Relaxed crystal structures

GaSnTaS5 (P4/nmm), relaxed in r2SCAN+rVV10:
{"group": "P4/nmm", "origin": 2, "cell": {"a": 6.469, "c": 9.559}, "sites": [["Ga", "2c", 0.25, 0.25, 0.2565], ["Sn", "2a", 0.75, 0.25, 0], ["Ta", "2c", 0.25, 0.25, 0.7284], ["S", "2c", 0.25, 0.25, 0.4975], ["S", "8j", 0.0033, 0.0033, 0.8188]]}

GaSnTaS5 (P3m1), relaxed in r2SCAN+rVV10:
{"group": "P3m1", "cell": {"a": 3.495, "c": 32.299}, "sites": [["S", "1b", "1/3", "2/3", 0], ["Ga", "1a", 0, 0, 0.0344], ["Ga", "1a", 0, 0, 0.1098], ["S", "1b", "1/3", "2/3", 0.1442], ["S", "1a", 0, 0, 0.2414], ["Ta", "1b", "1/3", "2/3", 0.2881], ["S", "1a", 0, 0, 0.3348], ["S", "1b", "1/3", "2/3", 0.4304], ["Sn", "1c", "2/3", "1/3", 0.4775], ["S", "1a", 0, 0, 0.5246], ["S", "1b", "1/3", "2/3", 0.6209], ["Sn", "1c", "2/3", "1/3", 0.6679], ["S", "1a", 0, 0, 0.715], ["S", "1c", "2/3", "1/3", 0.81], ["Ta", "1b", "1/3", "2/3", 0.8566], ["S", "1c", "2/3", "1/3", 0.9034]]}

GaSnTaS5 (P-1), relaxed in r2SCAN+rVV10:
{"group": "P-1", "cell": {"a": 6.984, "b": 9.484, "c": 6.658, "alpha": 89.53, "beta": 59, "gamma": 90.73}, "sites": [["Ta", "2i", 0.2689, -0.0128, -0.0284], ["Ga", "2i", 0.057, 0.3431, 0.8905], ["Sn", "2i", 0.3607, 0.5831, 0.2638], ["S", "2i", 0.3743, 0.2234, 0.7571], ["S", "2i", 0.8822, 0.2197, 0.7414], ["S", "2i", 0.8786, 0.0846, 0.253], ["S", "2i", 0.3776, 0.0992, 0.2436], ["S", "2i", 0.8488, 0.4321, 0.2649]]}

GaSnTaS5 (P1), relaxed in r2SCAN+rVV10:
{"group": "P1", "cell": {"a": 6.668, "b": 6.628, "c": 18.673, "alpha": 96.6, "beta": 86.78, "gamma": 120.19}, "sites": [["Sn", "1a", 0.333, 0.667, 0], ["Sn", "1a", 0.6461, 0.2937, -0.0001], ["Sn", "1a", 0.3387, 0.0544, 0.2302], ["Sn", "1a", 0.669, -0.1137, 0.7092], ["Ga", "1a", 0.9951, 0.3775, 0.1848], ["Ga", "1a", 0.6563, 0.7014, 0.1862], ["Ga", "1a", 0.007, 0.5837, 0.8133], ["Ga", "1a", 0.3446, 0.2576, 0.8118], ["Ta", "1a", 0.3327, 0.1481, 0.4971], ["Ta", "1a", 0.8397, 0.1616, 0.4966], ["Ta", "1a", 0.3192, 0.6417, 0.4966], ["Ta", "1a", 0.8398, 0.6415, 0.4967], ["S", "1a", 0.3458, 0.0088, 0.0873], ["S", "1a", 1, 0.3277, 0.0655], ["S", "1a", 0.6715, 0.6735, 0.0666], ["S", "1a", 0.6156, -0.0456, 0.9214], ["S", "1a", -0.0168, 0.6306, 0.9337], ["S", "1a", 0.3141, 0.2893, 0.9326], ["S", "1a", 0.7458, 0.0596, 0.2426], ["S", "1a", 0.9184, 0.6499, 0.2426], ["S", "1a", 0.324, 0.4656, 0.2429], ["S", "1a", 0.2797, -0.0987, 0.7589], ["S", "1a", 0.0604, 0.2893, 0.7595], ["S", "1a", 0.6775, 0.5178, 0.759], ["S", "1a", 0.5015, 0.4572, 0.4144], ["S", "1a", 0.9992, 0.4537, 0.4101], ["S", "1a", 0.4989, 0.9528, 0.4142], ["S", "1a", 0.9972, 0.955, 0.4143], ["S", "1a", 0.501, 0.5135, 0.5796], ["S", "1a", 1.0004, 0.5103, 0.5837], ["S", "1a", 0.5039, 1.0083, 0.5795], ["S", "1a", 0.9956, 1.0056, 0.5796]]}

GaSnTaS5 (P1), relaxed in r2SCAN+rVV10:
{"group": "P1", "cell": {"a": 6.576, "b": 6.578, "c": 19.465, "alpha": 89.75, "beta": 90.11, "gamma": 119.99}, "sites": [["Sn", "1a", 0.333, 0.667, 0], ["Sn", "1a", 0.667, 0.3351, -0.0009], ["Sn", "1a", 0.001, -0.0009, 0.1279], ["Sn", "1a", -0.0013, 0.0029, 0.8692], ["S", "1a", 0.6349, 0.0025, 0.0767], ["S", "1a", -0.0031, 0.6273, 0.0774], ["S", "1a", 0.372, 0.3703, 0.0774], ["S", "1a", 0.3634, 0.001, 0.9263], ["S", "1a", 0, 0.3723, 0.9224], ["S", "1a", 0.629, 0.6329, 0.9225], ["Ta", "1a", 0.3477, 0.1683, 0.3279], ["Ta", "1a", 0.8276, 0.1664, 0.3278], ["Ta", "1a", 0.3351, 0.6621, 0.3269], ["Ta", "1a", 0.8293, 0.6487, 0.3275], ["S", "1a", 0.1635, 0.3228, 0.2485], ["S", "1a", 0.6682, 0.3287, 0.2447], ["S", "1a", 0.167, 0.8342, 0.2482], ["S", "1a", 0.6746, 0.8304, 0.248], ["S", "1a", 0.1678, 0.3267, 0.4072], ["S", "1a", 0.6685, 0.3271, 0.4102], ["S", "1a", 0.1674, 0.8277, 0.4072], ["S", "1a", 0.6689, 0.8264, 0.4069], ["Ga", "1a", 0.3476, 0.6979, 0.7049], ["Ga", "1a", 0.6552, 0.3153, 0.7059], ["Ga", "1a", 0.2781, 0.3141, 0.6039], ["Ga", "1a", -0.0288, 0.6989, 0.6038], ["S", "1a", 0.6468, 0.0054, 0.7532], ["S", "1a", 0.3168, 0.3384, 0.7266], ["S", "1a", -0.0141, 0.6741, 0.7263], ["S", "1a", -0.0359, 0.0068, 0.5621], ["S", "1a", 0.3132, 0.6792, 0.5842], ["S", "1a", 0.6404, 0.3336, 0.5856]]}

GaSnTaS5 (P3m1), relaxed in r2SCAN+rVV10:
{"group": "P3m1", "cell": {"a": 3.536, "c": 15.229}, "sites": [["S", "1b", "1/3", "2/3", 0], ["Ga", "1a", 0, 0, 0.0675], ["S", "1a", 0, 0, 0.2142], ["Ta", "1c", "2/3", "1/3", 0.31], ["S", "1a", 0, 0, 0.4061], ["S", "1b", "1/3", "2/3", 0.6015], ["Sn", "1c", "2/3", "1/3", 0.6997], ["S", "1a", 0, 0, 0.8]]}

GaSnTaS5 (P-3), relaxed in r2SCAN+rVV10:
{"group": "P-3", "cell": {"a": 6.508, "c": 37.707}, "sites": [["Sn", "1a", 0, 0, 0], ["S", "6g", 0.1667, 0.3342, 0.054], ["S", "2d", "2/3", "1/3", 0.0517], ["Ta", "2d", "1/3", "2/3", 0.0964], ["Ta", "6g", 0.3476, 0.1745, 0.0955], ["S", "6g", 0.1622, 0.3274, 0.1366], ["S", "2d", "2/3", "1/3", 0.1388], ["Sn", "2c", 0, 0, 0.2005], ["S", "6g", 0.6138, 0.9906, 0.2246], ["Ga", "2d", "1/3", "2/3", 0.2614], ["Sn", "2d", "2/3", "1/3", 0.2626], ["S", "6g", 0.3174, 0.989, 0.2969], ["Ga", "6g", 0.3361, 0.9994, 0.3553], ["S", "6g", 0.6687, 0.0008, 0.3804], ["S", "6g", 0.3333, -0.0001, 0.462], ["Sn", "1b", 0, 0, 0.5], ["Sn", "2d", "1/3", "2/3", 0.5]]}

GaSnTaS5 (P-3), relaxed in r2SCAN+rVV10:
{"group": "P-3", "cell": {"a": 6.524, "c": 37.457}, "sites": [["Sn", "2d", "1/3", "2/3", 0.0004], ["S", "6g", 0.6314, 0.003, 0.0403], ["Sn", "2c", 0, 0, 0.0677], ["S", "6g", 0.1627, 0.3291, 0.1307], ["S", "2d", "2/3", "1/3", 0.1283], ["Ta", "2d", "1/3", "2/3", 0.1722], ["Ta", "6g", 0.3477, 0.1752, 0.172], ["S", "6g", 0.1624, 0.3288, 0.2135], ["S", "2d", "2/3", "1/3", 0.2156], ["Sn", "2c", 0, 0, 0.2767], ["S", "6g", 0.6112, 0.9912, 0.3012], ["Ga", "2d", "1/3", "2/3", 0.3376], ["Sn", "2d", "2/3", "1/3", 0.3394], ["S", "6g", 0.3176, 0.9889, 0.374], ["Ga", "6g", 0.3358, 0.9993, 0.4326], ["S", "6g", 0.6685, 0.0007, 0.4581]]}

GaSnTaS5 (P-3), relaxed in r2SCAN+rVV10:
{"group": "P-3", "cell": {"a": 6.497, "c": 38.045}, "sites": [["Sn", "2d", "1/3", "2/3", -0.0146], ["S", "2c", 0, 0, 0.0593], ["S", "6g", 0.4969, -0.007, 0.0609], ["Ta", "2d", "2/3", "1/3", 0.1032], ["Ta", "6g", 0.1611, 0.3236, 0.1025], ["S", "2c", 0, 0, 0.1448], ["S", "6g", 0.5006, -0.0014, 0.1432], ["S", "6g", 0.3307, 0, 0.2291], ["Sn", "2c", 0, 0, 0.2672], ["Sn", "2d", "1/3", "2/3", 0.2665], ["Sn", "2d", "2/3", "1/3", 0.2665], ["S", "6g", 0.6649, 0, 0.3044], ["S", "6g", 0.3294, 0, 0.385], ["Ga", "6g", 0.6615, 0, 0.4103], ["S", "6g", 0.6634, 0, 0.468], ["Ga", "2d", "1/3", "2/3", 0.5]]}

GaSnTaS5 (P1), no spin, relaxed in r2SCAN+rVV10:
{"group": "P1", "cell": {"a": 6.547, "b": 6.554, "c": 19.417, "alpha": 89.63, "beta": 90.32, "gamma": 119.94}, "sites": [["Sn", "1a", 0.333, 0, 0.973], ["Sn", "1a", 0.0022, 0.3346, 0.9735], ["Sn", "1a", 0.6676, 0.6673, 0.9734], ["Sn", "1a", 0.3377, 0.6662, 0.1597], ["S", "1a", 0.6709, 0.0037, 0.0487], ["S", "1a", -0.001, 0.6659, 0.0495], ["S", "1a", 0.3363, 0.3302, 0.0495], ["S", "1a", 0.0015, 0.0015, 0.901], ["S", "1a", 0.3303, 0.6648, 0.901], ["S", "1a", 0.6671, 0.338, 0.9008], ["Ta", "1a", 0.3502, 0.1698, 0.3346], ["Ta", "1a", 0.8351, 0.169, 0.3346], ["Ta", "1a", 0.3409, 0.6658, 0.3358], ["Ta", "1a", 0.8358, 0.6557, 0.3344], ["S", "1a", 0.1695, 0.3271, 0.2539], ["S", "1a", 0.6732, 0.333, 0.251], ["S", "1a", 0.1707, 0.8368, 0.2536], ["S", "1a", 0.679, 0.8355, 0.2534], ["S", "1a", 0.1741, 0.3298, 0.414], ["S", "1a", 0.6749, 0.331, 0.4165], ["S", "1a", 0.1737, 0.8313, 0.414], ["S", "1a", 0.6756, 0.8308, 0.4138], ["Ga", "1a", 0.3632, 0.6943, 0.7119], ["Ga", "1a", 0.6707, 0.3111, 0.7132], ["Ga", "1a", 0.2914, 0.3099, 0.6114], ["Ga", "1a", 0.9843, 0.6951, 0.6113], ["S", "1a", 0.6732, 0.001, 0.7575], ["S", "1a", 0.3285, 0.3305, 0.7338], ["S", "1a", 1.0019, 0.6745, 0.7335], ["S", "1a", 0.9791, 0.0032, 0.5671], ["S", "1a", 0.3262, 0.6748, 0.5904], ["S", "1a", 0.6541, 0.3296, 0.5922]]}

GaSnTaS5 (P-1), relaxed in r2SCAN+rVV10:
{"group": "P-1", "cell": {"a": 6.546, "b": 6.558, "c": 38.55, "alpha": 90.24, "beta": 89.5, "gamma": 119.94}, "sites": [["Ga", "2i", 0.1373, 0.6912, 0.1083], ["Ga", "2i", 0.4461, 0.3087, 0.1083], ["Ga", "2i", 0.0671, 0.3051, 0.0578], ["Ga", "2i", 0.7621, 0.695, 0.0578], ["S", "2i", 0.4498, 0, 0.13], ["S", "2i", 0.1027, 0.3272, 0.1191], ["S", "2i", 0.7755, 0.6727, 0.1191], ["S", "2i", 0.7622, 0, 0.0341], ["S", "2i", 0.1024, 0.6688, 0.047], ["S", "2i", 0.4336, 0.3313, 0.047], ["S", "2i", 0.7666, -0.0008, 0.2032], ["S", "2i", 0.0962, 0.6627, 0.2031], ["S", "2i", 0.4328, 0.3361, 0.2032], ["Sn", "2i", 0.0949, -0.0009, 0.2396], ["Sn", "2i", 0.7644, 0.3317, 0.2398], ["Sn", "2i", 0.4317, 0.667, 0.2398], ["S", "2i", 0.4238, -0.0013, 0.2777], ["S", "2i", 0.7621, 0.6626, 0.278], ["S", "2i", 0.0983, 0.3364, 0.278], ["Sn", "2i", 0.7579, -0.0009, 0.3336], ["Ta", "2i", 0.7638, 0.5048, 0.4216], ["Ta", "2i", 0.2472, 0.5045, 0.4216], ["Ta", "2i", 0.7526, -0.001, 0.4225], ["Ta", "2i", 0.2475, 0.9879, 0.4216], ["S", "2i", 0.5851, 0.6604, 0.3809], ["S", "2i", 0.0885, 0.666, 0.3792], ["S", "2i", 0.5862, 0.1693, 0.3809], ["S", "2i", 0.094, 0.1682, 0.3809], ["S", "2i", 0.583, 0.6636, 0.4615], ["S", "2i", 0.0843, 0.6661, 0.463], ["S", "2i", 0.5831, 0.1672, 0.4615], ["S", "2i", 0.0867, 0.167, 0.4615]]}

GaSnTaS5 (P-1), relaxed in r2SCAN+rVV10:
{"group": "P-1", "cell": {"a": 9.43, "b": 6.266, "c": 6.226, "alpha": 101.44, "beta": 89.87, "gamma": 94.54}, "sites": [["Ta", "2i", 0.0809, 0.7616, 0.0485], ["S", "2i", 0.0627, 0.14, 0.245], ["S", "2i", 0.1296, 0.4105, 0.8242], ["S", "2i", 0.1892, 0.6784, 0.3731], ["S", "2i", 0.3244, 0.8779, 0.9349], ["Ga", "2i", 0.3638, 0.89, 0.5752], ["S", "2i", 0.4204, 0.2418, 0.5344], ["Sn", "2i", 0.3178, 0.3113, 0.1434]]}

GaSnTaS5 (P-3), no spin, relaxed in r2SCAN+rVV10:
{"group": "P-3", "cell": {"a": 6.508, "c": 37.897}, "sites": [["S", "6g", 0.1677, 0.3354, 0.0391], ["S", "2d", "2/3", "1/3", 0.0376], ["Ta", "2c", 0, 0, 0.0791], ["Ta", "6g", 0.5054, 0.011, 0.08], ["S", "6g", 0.17, 0.3391, 0.1215], ["S", "2d", "2/3", "1/3", 0.1233], ["Sn", "2c", 0, 0, 0.1697], ["S", "6g", 0.337, 0.0004, 0.2272], ["Sn", "6g", 0.6675, 0.0001, 0.2662], ["S", "2c", 0, 0, 0.3036], ["S", "2d", "1/3", "2/3", 0.3036], ["S", "2d", "2/3", "1/3", 0.3037], ["S", "6g", 0.3294, 0, 0.3846], ["Ga", "6g", 0.6615, 0, 0.41], ["S", "6g", 0.6629, 0, 0.4679], ["Ga", "2d", "1/3", "2/3", 0.5]]}

GaSnTaS5 (P1), relaxed in r2SCAN+rVV10:
{"group": "P1", "cell": {"a": 6.534, "b": 6.546, "c": 38.988, "alpha": 90.55, "beta": 89.48, "gamma": 119.94}, "sites": [["Ga", "1a", 0.137, 0.691, 0.1071], ["Ga", "1a", 0.4457, 0.3084, 0.1071], ["Ga", "1a", 0.0655, 0.3027, 0.0571], ["Ga", "1a", 0.7606, 0.6928, 0.0571], ["S", "1a", 0.4493, 0.0006, 0.129], ["S", "1a", 0.102, 0.3269, 0.1178], ["S", "1a", 0.7752, 0.6734, 0.1178], ["S", "1a", 0.7583, -0.0032, 0.0339], ["S", "1a", 0.1019, 0.6673, 0.0467], ["S", "1a", 0.432, 0.3274, 0.0466], ["S", "1a", 0.7684, 0.0028, 0.2012], ["S", "1a", 0.098, 0.6663, 0.2012], ["S", "1a", 0.4342, 0.3396, 0.2012], ["Sn", "1a", 0.0971, 0.0041, 0.2372], ["Sn", "1a", 0.7665, 0.3367, 0.2374], ["Sn", "1a", 0.4342, 0.6722, 0.2374], ["S", "1a", 0.4266, 0.0053, 0.275], ["S", "1a", 0.7651, 0.6696, 0.2753], ["S", "1a", 0.1011, 0.3425, 0.2753], ["Sn", "1a", 0.7627, 0.0095, 0.3301], ["Ta", "1a", 0.762, 0.5145, 0.4174], ["Ta", "1a", 0.2576, 0.514, 0.4174], ["Ta", "1a", 0.754, 0.0025, 0.418], ["Ta", "1a", 0.253, 0.9997, 0.4168], ["S", "1a", 0.5881, 0.6671, 0.3766], ["S", "1a", 0.0909, 0.6717, 0.3761], ["S", "1a", 0.5905, 0.177, 0.3773], ["S", "1a", 0.0967, 0.1759, 0.3773], ["S", "1a", 0.588, 0.6751, 0.458], ["S", "1a", 0.0877, 0.6741, 0.4582], ["S", "1a", 0.5906, 0.1783, 0.4572], ["S", "1a", 0.089, 0.1779, 0.4572], ["Sn", "1a", 0.258, 0.0202, 0.5112], ["S", "1a", 0.424, 0.3575, 0.5634], ["S", "1a", 0.9217, 0.3537, 0.5615], ["S", "1a", 0.4234, 0.852, 0.5634], ["S", "1a", 0.9184, 0.8526, 0.5634], ["Ta", "1a", 0.2417, 0.5159, 0.6034], ["Ta", "1a", 0.7611, 0.5172, 0.6034], ["Ta", "1a", 0.2538, 0.0224, 0.6042], ["Ta", "1a", 0.7595, 0.0344, 0.6035], ["S", "1a", 0.4221, 0.3606, 0.6429], ["S", "1a", 0.9189, 0.357, 0.6448], ["S", "1a", 0.4193, 0.8544, 0.6429], ["S", "1a", 0.916, 0.8567, 0.6431], ["S", "1a", 0.5658, -0.0136, 0.7276], ["S", "1a", 0.2271, 0.318, 0.7269], ["S", "1a", 0.8948, 0.6506, 0.7269], ["Sn", "1a", 0.8965, -0.0132, 0.7637], ["Sn", "1a", 0.2264, 0.6523, 0.7634], ["Sn", "1a", 0.5611, 0.3203, 0.7635], ["S", "1a", 0.2251, -0.0122, 0.7999], ["S", "1a", 0.8968, 0.3252, 0.8004], ["S", "1a", 0.5595, 0.6509, 0.8001], ["Ga", "1a", 0.8569, 0.2999, 0.8927], ["Ga", "1a", 0.548, 0.6822, 0.8927], ["Ga", "1a", 0.9278, 0.6878, 0.9428], ["Ga", "1a", 0.2329, 0.2981, 0.9428], ["S", "1a", 0.5415, -0.0099, 0.8716], ["S", "1a", 0.8923, 0.6647, 0.8823], ["S", "1a", 0.2183, 0.3166, 0.8823], ["S", "1a", 0.233, -0.0061, 0.9665], ["S", "1a", 0.8921, 0.324, 0.9534], ["S", "1a", 0.5615, 0.6627, 0.9535]]}

GaSnTaS5 (P21/c), relaxed in r2SCAN+rVV10:
{"group": "P2_1/c", "cell": {"a": 3.596, "b": 5.95, "c": 33.75, "beta": 95.53}, "sites": [["Ga", "4e", 0.0266, 0.0989, 0.2816], ["Sn", "4e", 0.4029, 0.0723, 0.1496], ["Ta", "4e", 0.1414, 0.517, 0.4513], ["S", "4e", 0.0328, 0.0181, 0.7824], ["S", "4e", 0.1365, 0.728, 0.8987], ["S", "4e", 0.267, 0.2366, 0.0126], ["S", "4e", 0.3358, 0.7158, 0.5761], ["S", "4e", 0.4399, 0.4967, 0.1812]]}
